Relaxed structures: Pm-3m LuMg(111) on P-3m1 TiTe2(0001)

7 cells of LuMg(111) on 13 of TiTe2(0001), with [3-1-2] along [7-5-20]; the film is strained by −1.8% and −1.8% in the plane and +0.8% along its normal. The learned potential PET-MAD placed the film on the substrate, for up to three pairs of terminations. DFT then relaxed up to 6 Å on each side of the interface, with the rest of the substrate held and the rest of the film rigid, and the same atoms of each slab alone.

The interface (42 Lu, 42 Mg, 52 Te and 26 Ti atoms), relaxed in r2SCAN+rVV10:
162
Lattice="-3.7823 13.1024 0 -9.4558 -9.8268 0 0 0 38.4" pbc="T T F"
Te -9.462 -5.464 7.394
Te -5.68 -5.464 7.394
Te -11.353 -2.188 7.394
Te -7.571 -2.188 7.394
Te -3.789 -2.188 7.394
Te -9.462 1.087 7.394
Te -5.68 1.087 7.394
Te -1.898 1.087 7.394
Te -11.353 4.363 7.394
Te -7.571 4.363 7.394
Te -3.789 4.363 7.394
Te -5.68 7.639 7.394
Te -3.789 10.914 7.394
Ti -7.576 -6.565 9.111
Ti -9.467 -3.289 9.111
Ti -5.684 -3.289 9.111
Ti -11.358 -0.014 9.111
Ti -7.576 -0.014 9.111
Ti -3.793 -0.014 9.111
Ti -9.467 3.262 9.111
Ti -5.684 3.262 9.111
Ti -1.902 3.262 9.111
Ti -7.576 6.538 9.111
Ti -3.793 6.538 9.111
Ti -5.684 9.813 9.111
Ti -3.793 13.089 9.111
Te -9.463 -7.645 10.818
Te -7.572 -4.369 10.818
Te -9.463 -1.093 10.818
Te -5.681 -1.093 10.818
Te -1.899 -1.093 10.818
Te -11.354 2.182 10.818
Te -7.572 2.182 10.818
Te -3.79 2.182 10.818
Te -9.463 5.458 10.818
Te -5.681 5.458 10.818
Te -1.899 5.458 10.818
Te -7.572 8.733 10.818
Te -3.79 8.733 10.818
Te -9.519 -5.565 13.947
Te -5.575 -5.626 13.868
Te -11.481 -2.102 14.042
Te -7.575 -2.059 13.961
Te -1.849 1.112 14.043
Te -9.534 1.163 14.003
Te -5.655 1.212 14.047
Te -11.309 4.203 14.035
Te -7.51 4.262 14.038
Te -3.878 4.362 14.078
Te -5.67 7.662 14.144
Te -3.761 10.962 14.085
Te -3.718 -2.101 14.169
Ti -5.773 -3.483 15.405
Ti -9.528 -3.298 15.409
Ti -7.495 -6.685 15.496
Ti -7.641 0.342 15.675
Ti -3.755 0.306 15.739
Ti -2.044 3.3 15.726
Ti -7.505 6.285 15.734
Ti -0.025 0.04 15.81
Ti -11.301 0.075 15.792
Ti -9.303 3.271 15.83
Ti -3.846 6.433 15.773
Ti -5.545 9.89 15.758
Ti -5.729 3.284 15.949
Te -5.723 -1.141 16.992
Te -7.681 -4.463 17.138
Te -9.299 -1.202 17.268
Te -1.703 5.567 17.333
Te -7.64 8.642 17.252
Te -9.429 -7.458 17.351
Te -9.598 5.545 17.422
Te -1.969 -1.054 17.577
Te -11.315 2.281 17.555
Te -5.7 5.554 17.63
Te -3.688 8.71 17.585
Te -3.7 2.268 17.681
Te -7.561 2.048 17.819
Lu -5.896 -3.237 18.94
Lu -9.523 -9.489 19.398
Lu -10.882 -0.025 19.366
Lu -5.248 0.391 19.391
Lu -7.844 4.495 19.39
Lu -3.473 4.772 19.375
Lu -5.915 9.59 19.392
Mg -9.75 -6.143 20.305
Mg -7.791 -1.344 20.595
Mg -10.568 2.84 20.619
Mg -8.301 7.633 20.632
Mg -3.512 7.896 20.605
Mg -2.622 -0.837 20.661
Mg -5.512 3.18 20.938
Lu -10.259 -3.151 21.511
Lu -10.795 5.76 21.534
Lu -7.967 1.558 21.606
Lu -2.717 2.068 21.614
Lu -5.793 6.197 21.693
Lu -4.89 -2.461 21.782
Lu -3.646 10.931 21.752
Mg -7.366 -4.294 22.203
Mg -9.485 -8.997 22.609
Mg -10.346 -0.181 22.591
Mg -6.056 9.175 22.649
Mg -5.219 0.466 22.681
Mg -8.175 4.485 22.664
Mg -3.13 4.972 22.661
Lu -9.748 -6.013 23.567
Lu -7.666 -1.404 23.713
Lu -2.489 -0.889 23.745
Lu -10.62 2.803 23.731
Lu -8.521 7.505 23.72
Lu -3.322 7.96 23.733
Lu -5.503 3.326 23.872
Mg -7.109 -7.308 24.808
Mg -10.081 -3.097 24.808
Mg -4.948 -2.629 24.808
Mg -7.92 1.582 24.808
Mg -2.786 2.05 24.808
Mg -5.758 6.262 24.808
Mg -3.597 10.941 24.808
Lu -9.541 -9.024 25.887
Lu -7.379 -4.345 25.887
Lu -10.351 -0.133 25.887
Lu -5.218 0.335 25.887
Lu -8.19 4.546 25.887
Lu -3.057 5.014 25.887
Lu -6.028 9.226 25.887
Mg -9.809 -6.058 26.845
Mg -7.647 -1.379 26.845
Mg -2.514 -0.911 26.845
Mg -10.619 2.833 26.845
Mg -5.486 3.3 26.845
Mg -8.458 7.512 26.845
Mg -3.325 7.98 26.845
Lu -7.11 -7.308 28.033
Lu -10.082 -3.096 28.033
Lu -4.949 -2.628 28.033
Lu -7.92 1.583 28.033
Lu -2.787 2.051 28.033
Lu -5.759 6.262 28.033
Lu -3.598 10.942 28.033
Mg -9.536 -9.025 29.221
Mg -7.375 -4.345 29.221
Mg -10.347 -0.134 29.221
Mg -5.213 0.334 29.221
Mg -8.185 4.546 29.221
Mg -3.052 5.013 29.221
Mg -6.024 9.225 29.221
Lu -9.808 -6.06 29.927
Lu -7.646 -1.381 29.927
Lu -2.513 -0.913 29.927
Lu -10.618 2.831 29.927
Lu -5.485 3.299 29.927
Lu -8.457 7.51 29.927
Lu -3.324 7.978 29.927
Mg -7.109 -7.305 31.056
Mg -10.08 -3.094 31.056
Mg -4.947 -2.626 31.056
Mg -7.919 1.586 31.056
Mg -2.786 2.053 31.056
Mg -5.758 6.265 31.056
Mg -3.596 10.944 31.056

The strained slab of Pm-3m LuMg(111) alone (42 Lu and 42 Mg atoms), relaxed in r2SCAN+rVV10:
84
Lattice="-3.7823 13.1024 0 -9.4558 -9.8268 0 0 0 25.6" pbc="T T F"
Lu -9.554 -9.021 7.053
Lu -7.387 -4.336 7.053
Lu -10.366 -0.123 7.053
Lu -5.229 0.337 7.053
Lu -8.203 4.556 7.053
Lu -3.071 5.02 7.052
Lu -6.048 9.234 7.053
Mg -9.819 -6.054 8.05
Mg -2.526 -0.906 8.049
Mg -8.47 7.517 8.05
Mg -7.659 -1.373 8.051
Mg -10.631 2.839 8.05
Mg -5.499 3.305 8.051
Mg -3.338 7.986 8.05
Lu -7.118 -7.302 9.044
Lu -10.09 -3.091 9.044
Lu -4.957 -2.624 9.045
Lu -7.93 1.589 9.044
Lu -2.797 2.055 9.045
Lu -5.77 6.271 9.044
Lu -3.61 10.948 9.044
Mg -9.546 -9.021 10.195
Mg -7.387 -4.344 10.195
Mg -10.36 -0.132 10.195
Mg -5.227 0.335 10.195
Mg -8.195 4.546 10.196
Mg -3.064 5.015 10.194
Mg -6.034 9.227 10.196
Lu -9.813 -6.059 11.246
Lu -7.653 -1.381 11.245
Lu -2.518 -0.912 11.243
Lu -10.623 2.831 11.244
Lu -5.49 3.297 11.246
Lu -8.462 7.51 11.242
Lu -3.329 7.977 11.246
Mg -7.111 -7.304 12.327
Mg -10.083 -3.093 12.327
Mg -4.949 -2.625 12.327
Mg -7.921 1.586 12.327
Mg -2.788 2.054 12.327
Mg -5.76 6.266 12.327
Mg -3.599 10.945 12.327
Lu -9.542 -9.02 13.406
Lu -7.381 -4.341 13.406
Lu -10.353 -0.129 13.406
Lu -5.22 0.339 13.406
Lu -8.191 4.55 13.406
Lu -3.058 5.018 13.406
Lu -6.03 9.23 13.406
Mg -9.81 -6.054 14.364
Mg -7.649 -1.375 14.364
Mg -2.516 -0.907 14.364
Mg -10.621 2.837 14.364
Mg -5.488 3.304 14.364
Mg -8.46 7.516 14.364
Mg -3.326 7.984 14.364
Lu -7.112 -7.304 15.552
Lu -10.083 -3.092 15.552
Lu -4.95 -2.624 15.552
Lu -7.922 1.587 15.552
Lu -2.789 2.055 15.552
Lu -5.761 6.266 15.552
Lu -3.599 10.946 15.552
Mg -9.538 -9.021 16.741
Mg -7.377 -4.341 16.741
Mg -10.348 -0.13 16.741
Mg -5.215 0.338 16.741
Mg -8.187 4.55 16.741
Mg -3.054 5.018 16.741
Mg -6.026 9.229 16.741
Lu -9.809 -6.056 17.447
Lu -7.648 -1.377 17.447
Lu -2.515 -0.909 17.447
Lu -10.62 2.835 17.447
Lu -5.487 3.303 17.447
Lu -8.459 7.514 17.447
Lu -3.326 7.982 17.447
Mg -7.11 -7.301 18.575
Mg -10.082 -3.09 18.575
Mg -4.949 -2.622 18.575
Mg -7.921 1.59 18.575
Mg -2.788 2.058 18.575
Mg -5.759 6.269 18.575
Mg -3.598 10.948 18.575

The interface (42 Lu, 42 Mg, 52 Te and 26 Ti atoms), relaxed in r2SCAN+rVV10:
162
Lattice="-3.7823 13.1024 0 -9.4558 -9.8268 0 0 0 38.4" pbc="T T F"
Te -9.462 -5.464 7.47
Te -5.68 -5.464 7.47
Te -11.353 -2.188 7.47
Te -7.571 -2.188 7.47
Te -3.789 -2.188 7.47
Te -9.462 1.087 7.47
Te -5.68 1.087 7.47
Te -1.898 1.087 7.47
Te -11.353 4.363 7.47
Te -7.571 4.363 7.47
Te -3.789 4.363 7.47
Te -5.68 7.639 7.47
Te -3.789 10.914 7.47
Ti -7.576 -6.565 9.187
Ti -9.467 -3.289 9.187
Ti -5.684 -3.289 9.187
Ti -11.358 -0.014 9.187
Ti -7.576 -0.014 9.187
Ti -3.793 -0.014 9.187
Ti -9.467 3.262 9.187
Ti -5.684 3.262 9.187
Ti -1.902 3.262 9.187
Ti -7.576 6.538 9.187
Ti -3.793 6.538 9.187
Ti -5.684 9.813 9.187
Ti -3.793 13.089 9.187
Te -9.463 -7.645 10.894
Te -7.572 -4.369 10.894
Te -9.463 -1.093 10.894
Te -5.681 -1.093 10.894
Te -1.899 -1.093 10.894
Te -11.354 2.182 10.894
Te -7.572 2.182 10.894
Te -3.79 2.182 10.894
Te -9.463 5.458 10.894
Te -5.681 5.458 10.894
Te -1.899 5.458 10.894
Te -7.572 8.733 10.894
Te -3.79 8.733 10.894
Te -9.464 1.09 13.947
Te -7.559 -2.302 14.032
Te -7.485 4.429 14.033
Te -3.897 10.962 14.034
Te -5.689 -5.46 14.059
Te -11.418 -2.274 14.073
Te -3.786 -2.187 14.057
Te -5.579 1.076 14.065
Te -11.396 4.461 14.064
Te -5.687 7.628 14.057
Te -9.504 -5.511 14.282
Te -1.923 1.146 14.276
Te -3.731 4.348 14.283
Ti -7.534 -0.065 15.547
Ti -11.43 -0.004 15.546
Ti -9.433 3.343 15.556
Ti -5.732 3.224 15.75
Ti -13.18 3.268 15.748
Ti -7.447 -6.512 15.835
Ti -5.585 -3.329 15.762
Ti -9.476 -3.219 15.755
Ti -3.813 -0.131 15.828
Ti -3.895 6.631 15.828
Ti -7.586 6.651 15.762
Ti -5.777 9.758 15.759
Ti -1.893 3.269 16.006
Te -9.502 -0.929 17.268
Te -11.199 2.132 17.27
Te -7.693 2.064 17.272
Te -7.567 -4.253 17.512
Te -5.831 -1.158 17.456
Te -1.792 -1.158 17.503
Te -9.332 5.352 17.467
Te -5.783 5.396 17.507
Te -3.767 8.895 17.452
Te -9.297 -7.714 17.747
Te -7.571 8.729 17.747
Te -3.927 2.069 17.759
Te -1.92 5.633 17.757
Mg -6.816 -6.188 19.389
Mg -3.835 -0.805 19.37
Mg -1.889 3.275 19.371
Mg -4.446 6.998 19.368
Mg -8.951 -2.28 19.566
Mg -12.624 2.316 19.581
Mg -6.766 3.208 19.563
Lu -5.874 -3.19 19.843
Lu -5.515 9.952 19.833
Lu -9.45 1.097 19.853
Lu -7.52 6.327 19.854
Lu -8.855 -7.862 20.788
Lu -4.251 1.775 20.802
Lu -1.999 6.08 20.798
Mg -11.914 -0.564 21.222
Mg -6.786 -0.219 21.233
Mg -9.643 4.05 21.232
Mg -8.699 -4.772 21.456
Mg -1.656 0.093 21.451
Mg -4.745 4.667 21.457
Mg -7.568 8.731 21.734
Lu -6.189 -6.179 22.488
Lu -9.232 -1.821 22.546
Lu -4.128 -1.373 22.477
Lu -7.025 2.729 22.548
Lu -4.786 7.551 22.48
Lu -12.068 2.363 22.555
Lu -1.873 3.28 22.614
Mg -6.479 -3.165 23.403
Mg -7.236 5.786 23.409
Mg -5.156 10.482 23.41
Mg -9.439 1.09 23.503
Mg -8.612 -7.797 23.775
Mg -4.312 1.542 23.78
Mg -2.157 6.257 23.775
Lu -8.895 -4.836 24.69
Lu -11.867 -0.624 24.69
Lu -6.733 -0.156 24.69
Lu -1.6 0.312 24.69
Lu -9.705 4.055 24.69
Lu -4.572 4.523 24.69
Lu -7.544 8.735 24.69
Mg -6.193 -6.083 25.769
Mg -9.165 -1.872 25.769
Mg -4.032 -1.404 25.769
Mg -12.137 2.34 25.769
Mg -7.004 2.808 25.769
Mg -1.87 3.275 25.769
Mg -4.842 7.487 25.769
Lu -8.626 -7.799 26.787
Lu -6.465 -3.12 26.787
Lu -9.436 1.091 26.787
Lu -4.303 1.559 26.787
Lu -7.275 5.771 26.787
Lu -2.142 6.239 26.787
Lu -5.114 10.45 26.787
Mg -8.893 -4.832 27.897
Mg -11.865 -0.62 27.897
Mg -6.732 -0.153 27.897
Mg -1.599 0.315 27.897
Mg -9.704 4.059 27.897
Mg -4.571 4.527 27.897
Mg -7.542 8.738 27.897
Lu -6.193 -6.08 29.027
Lu -9.165 -1.868 29.027
Lu -4.032 -1.4 29.027
Lu -12.137 2.343 29.027
Lu -7.004 2.811 29.027
Lu -1.87 3.279 29.027
Lu -4.842 7.491 29.027
Mg -8.624 -7.797 29.954
Mg -6.463 -3.118 29.954
Mg -9.435 1.094 29.954
Mg -4.302 1.562 29.954
Mg -7.274 5.773 29.954
Mg -2.14 6.241 29.954
Mg -5.112 10.453 29.954
Lu -8.897 -4.834 31.037
Lu -11.869 -0.622 31.037
Lu -6.735 -0.154 31.037
Lu -1.602 0.314 31.037
Lu -9.707 4.057 31.037
Lu -4.574 4.525 31.037
Lu -7.546 8.737 31.037

The strained slab of Pm-3m LuMg(111) alone (42 Lu and 42 Mg atoms), relaxed in r2SCAN+rVV10:
84
Lattice="-3.7823 13.1024 0 -9.4558 -9.8268 0 0 0 25.6" pbc="T T F"
Mg -6.206 -6.076 6.984
Mg -9.178 -1.865 6.984
Mg -4.045 -1.397 6.984
Mg -12.15 2.347 6.984
Mg -7.017 2.815 6.984
Mg -1.884 3.283 6.984
Mg -4.856 7.494 6.984
Lu -8.64 -7.797 8.14
Lu -6.479 -3.118 8.14
Lu -9.451 1.094 8.14
Lu -4.318 1.562 8.14
Lu -7.289 5.773 8.14
Lu -2.156 6.241 8.14
Lu -5.128 10.453 8.14
Mg -8.91 -4.834 8.859
Mg -11.881 -0.623 8.859
Mg -6.748 -0.155 8.859
Mg -1.615 0.313 8.859
Mg -9.72 4.057 8.859
Mg -4.587 4.524 8.859
Mg -7.559 8.736 8.859
Lu -6.207 -6.082 10.055
Lu -9.178 -1.871 10.055
Lu -4.045 -1.403 10.055
Lu -12.15 2.341 10.055
Lu -7.017 2.809 10.055
Lu -1.884 3.277 10.055
Lu -4.856 7.488 10.055
Mg -8.637 -7.799 11.214
Mg -6.476 -3.12 11.214
Mg -9.448 1.092 11.214
Mg -4.315 1.559 11.214
Mg -7.286 5.771 11.214
Mg -2.153 6.239 11.214
Mg -5.125 10.45 11.214
Lu -8.906 -4.834 12.22
Lu -11.878 -0.622 12.22
Lu -6.745 -0.154 12.22
Lu -1.612 0.314 12.22
Lu -9.717 4.057 12.22
Lu -4.583 4.525 12.22
Lu -7.555 8.736 12.22
Mg -6.205 -6.082 13.3
Mg -9.176 -1.87 13.3
Mg -4.043 -1.402 13.3
Mg -12.148 2.341 13.3
Mg -7.015 2.809 13.3
Mg -1.882 3.277 13.3
Mg -4.854 7.489 13.3
Lu -8.637 -7.798 14.317
Lu -6.476 -3.118 14.317
Lu -9.448 1.093 14.317
Lu -4.314 1.561 14.317
Lu -7.286 5.773 14.317
Lu -2.153 6.241 14.317
Lu -5.125 10.452 14.317
Mg -8.904 -4.83 15.428
Mg -11.876 -0.619 15.428
Mg -6.743 -0.151 15.428
Mg -1.61 0.317 15.428
Mg -9.715 4.061 15.428
Mg -4.582 4.528 15.428
Mg -7.554 8.74 15.428
Lu -6.204 -6.078 16.557
Lu -9.176 -1.867 16.557
Lu -4.043 -1.399 16.557
Lu -12.148 2.345 16.557
Lu -7.015 2.813 16.557
Lu -1.882 3.281 16.557
Lu -4.854 7.492 16.557
Mg -8.636 -7.796 17.484
Mg -6.474 -3.116 17.484
Mg -9.446 1.095 17.484
Mg -4.313 1.563 17.484
Mg -7.285 5.775 17.484
Mg -2.152 6.243 17.484
Mg -5.123 10.454 17.484
Lu -8.908 -4.832 18.567
Lu -11.88 -0.62 18.567
Lu -6.747 -0.152 18.567
Lu -1.614 0.316 18.567
Lu -9.719 4.059 18.567
Lu -4.585 4.527 18.567
Lu -7.557 8.738 18.567
